Relaxed structures: P-3m1 HfTe2(0001) on P-3m1 CaMg2Bi2(0001)

4 cells of HfTe2(0001) on 3 of CaMg2Bi2(0001), with [2-1-10] along [1-100]; the film is strained by +3.4% and +3.4% in the plane and −2.9% along its normal. The learned potential PET-MAD placed the film on the substrate, for up to three pairs of terminations. DFT then relaxed up to 6 Å on each side of the interface, with the rest of the substrate held and the rest of the film rigid, and the same atoms of each slab alone.

The interface (18 Bi, 9 Ca, 8 Hf, 18 Mg and 16 Te atoms), relaxed in r2SCAN+rVV10:
69
Lattice="0 8.1997 0 -7.1012 -4.0998 0 0 0 48" pbc="T T F"
Mg -4.735 -2.73 7.295
Mg -2.368 1.37 7.295
Mg -0.001 5.47 7.295
Bi -7.1 -1.364 7.915
Bi -2.366 -1.364 7.915
Bi -4.733 2.736 7.915
Ca -4.729 0.002 9.883
Ca -7.096 4.101 9.883
Ca -2.362 4.101 9.883
Bi -4.734 -2.733 11.743
Bi -2.367 1.367 11.743
Bi 0 5.466 11.743
Mg -2.367 -1.367 12.736
Mg -4.734 2.733 12.736
Mg 0 2.733 12.736
Mg -4.734 -2.733 14.705
Mg -2.367 1.367 14.705
Mg 0 5.466 14.705
Bi -2.367 -1.367 15.698
Bi -4.734 2.733 15.698
Bi 0 2.733 15.698
Ca -4.734 0 17.546
Ca 0 0 17.546
Ca -2.367 4.1 17.546
Bi -4.734 -2.733 19.394
Bi -2.367 1.367 19.394
Bi 0 5.466 19.394
Mg -2.367 -1.367 20.387
Mg -4.734 2.733 20.387
Mg 0 2.733 20.387
Mg -4.734 -2.733 22.356
Mg -2.367 1.367 22.356
Mg 0 5.466 22.356
Bi -4.731 2.736 23.333
Bi -0.002 2.727 23.331
Bi -2.359 6.829 23.33
Ca -4.735 -0.004 25.166
Ca -2.365 4.1 25.216
Ca -0.001 8.194 25.222
Bi -4.727 -2.7 27.015
Bi -7.063 1.335 27.023
Bi -2.403 1.346 27.014
Mg -0.026 2.703 27.944
Mg -4.734 2.765 27.944
Mg -2.329 6.811 27.943
Te -4.719 -0.01 30.693
Te -1.154 2.064 30.721
Te -4.719 4.071 30.713
Te -1.198 6.161 30.717
Hf -5.9 -2.04 32.43
Hf -2.372 -0.003 32.435
Hf -5.884 2.036 32.433
Hf -2.36 4.108 32.419
Te -3.535 -2.04 34.108
Te -7.084 0.018 34.095
Te -3.524 2.064 34.103
Te -7.077 4.106 34.087
Te -4.717 0.01 37.375
Te -1.166 2.06 37.375
Te -4.717 4.11 37.375
Te -1.166 6.16 37.375
Hf -5.903 -2.05 39.054
Hf -2.352 0 39.054
Hf -5.903 2.05 39.054
Hf -2.352 4.1 39.054
Te -7.088 0.006 40.739
Te -3.538 2.056 40.739
Te -7.088 4.106 40.739
Te -3.538 6.156 40.739

The strained slab of P-3m1 HfTe2(0001) alone (8 Hf and 16 Te atoms), relaxed in r2SCAN+rVV10:
24
Lattice="0 8.1997 0 -7.1012 -4.0998 0 0 0 23.04" pbc="T T F"
Te -4.718 -0.016 6.501
Te -1.168 2.034 6.501
Te -4.718 4.084 6.501
Te -1.167 6.134 6.501
Hf -5.899 -2.061 8.194
Hf -2.349 -0.011 8.193
Hf -5.899 2.039 8.193
Hf -2.349 4.089 8.194
Te -7.08 -0.006 9.883
Te -3.529 2.043 9.883
Te -7.08 4.093 9.883
Te -3.529 6.144 9.883
Te -4.707 -0.006 13.161
Te -1.157 2.043 13.161
Te -4.707 4.093 13.161
Te -1.157 6.143 13.161
Hf -5.893 -2.067 14.839
Hf -2.342 -0.017 14.839
Hf -5.893 2.033 14.839
Hf -2.342 4.083 14.839
Te -7.078 -0.01 16.524
Te -3.528 2.04 16.524
Te -7.078 4.09 16.524
Te -3.528 6.139 16.524
